Relaxed structures: Mo0.5W0.5S2 on WSSe

In the stack, the two sheets are strained by up to about 3% to share a cell.

The stack (Mo6S37Se13W19), relaxed in r2SCAN+rVV10:
75
Lattice="11.3408 0 0 -5.67 9.8217 0 0 0 23.853" pbc="T T F"
S 6.543 0.252 6.967
S 3.49 1.008 6.967
S 0.436 1.763 6.965
S 8.723 2.518 6.967
S 5.671 3.274 6.967
S 2.618 4.029 6.967
S -0.436 4.785 6.966
S 7.851 5.54 6.967
S 4.798 6.295 6.966
S 1.745 7.052 6.966
S -1.308 7.807 6.966
S -4.362 8.563 6.965
S 3.926 9.318 6.965
W -0.001 0 8.527
W 8.287 0.755 8.529
W 5.234 1.512 8.53
W 2.18 2.267 8.529
W -0.873 3.022 8.529
W 7.415 3.777 8.53
W 4.362 4.532 8.53
W 1.308 5.289 8.53
W -1.743 6.044 8.529
W 6.544 6.8 8.527
W 3.49 7.554 8.528
W 0.437 8.31 8.53
W -2.616 9.067 8.528
Se 6.542 0.251 10.268
Se 3.487 1.01 10.265
Se 0.432 1.763 10.264
Se 8.723 2.517 10.267
Se 5.671 3.274 10.269
Se 2.616 4.029 10.268
Se -0.436 4.786 10.268
Se 7.855 5.542 10.265
Se 4.801 6.294 10.264
Se 1.745 7.05 10.268
Se -1.308 7.809 10.266
Se -4.361 8.564 10.26
Se 3.926 9.314 10.263
S 4.096 0.173 13.767
S 9.758 0.169 13.767
S 1.263 1.813 13.768
S 6.923 1.803 13.761
S -1.575 3.45 13.765
S 4.088 3.439 13.761
S 1.253 5.076 13.76
S 6.927 5.084 13.767
S -1.583 6.709 13.763
S 4.091 6.725 13.768
S -4.418 8.348 13.77
S 1.258 8.362 13.765
Mo 0.306 0.164 15.294
W 5.985 0.177 15.293
W 3.15 1.814 15.293
Mo 8.812 1.801 15.294
Mo 5.976 3.437 15.294
W 0.315 3.452 15.292
W -2.521 5.088 15.292
Mo 3.141 5.074 15.293
Mo 0.306 6.711 15.292
W 5.984 6.725 15.293
Mo -2.528 8.347 15.294
W 3.149 8.363 15.293
S 4.093 0.175 16.82
S 9.757 0.164 16.823
S 1.258 1.812 16.82
S 6.922 1.801 16.823
S -1.577 3.449 16.82
S 4.087 3.438 16.823
S 1.252 5.075 16.823
S 6.929 5.086 16.82
S -1.583 6.712 16.823
S 4.094 6.723 16.82
S -4.419 8.349 16.824
S 1.259 8.36 16.82
